Monoclinic Mg2CuHg3O6 from first principles

This crystal was derived from MgHgO2 (R-3m; itself a constructed crystal) by replacing 33.3% of the Mg by Ca in an ordered pattern, then replacing Ca by Cu.

The geometry is from PBEsol (our DFT code, 420 eV cutoff) under symmetry constraints. Single-point runs followed with PBEsol+U (VASP; U = 7 eV on Cu d, U = 5 eV on Zn d). Values from the machine-learned potential MACE-MPA-0 follow a separate relaxation.

Computing times, on virtual CPUs of a shared AMD EPYC server
Method | k-points | One run
PBEsol (our DFT code) | 7×7×5 | 96 s on 1 CPU
PBEsol+U (VASP) | 7×7×5 | not given
r2SCAN (our DFT code) | 7×7×5 | 46 s on 2 CPUs
HSE06 (our DFT code) | 7×7×5 | 92 s on 12 CPUs
MACE-MPA-0 | n/a | under 1 s on 1 CPU
One run is the wall time to compute the 12-atom cell from scratch, at fixed geometry with those k-points, plus any analysis of its bands, orbitals and charges, which differs between methods.

Spin-orbit coupling is left out of the properties listed below, though the crystal holds Hg. Bulk Mg2CuHg3O6 was computed with parallel spins. At its relaxed geometry under PBEsol, the lower of two antiparallel starts ends about 50 meV per magnetic atom higher, and no other order was tried. A review of the runs doubts the band gap from r2SCAN (our DFT code), as this method may have relaxed the cell to another structure than the given one.

{"space_group": "C2/m (No. 12)", "abc_angstrom": [5.492, 9.511, 6.321], "angles": [90, 107.88, 90], "sites": [["O", "8j", 0.3964, 0.3355, 0.1703], ["O", "4i", 0.392, 0, 0.1706], ["Cu", "2a", 0, 0, 0], ["Mg", "4g", 0, 0.3332, 0], ["Hg", "2d", 0, 0.5, 0.5], ["Hg", "4h", 0, 0.1661, 0.5]]}

Property | PBEsol | PBEsol+U | MACE-MPA-0
Band gap (eV) | 0.00 | 1.16 | n/a
Formation energy (eV/atom) | −1.163 | n/a | −1.227
Spin moment per atom (μB) | 0.08 | 0.08 | n/a
Volume per atom (Å³) | 13.09 | n/a | 13.80
Bulk modulus (GPa) | n/a | n/a | 91

It has no band gap in PBEsol, and the states at the Fermi level are mainly Cu d and O p.

At 0 K, PBEsol finds it unstable, with imaginary vibration at the zone centre (down to 34i cm⁻¹).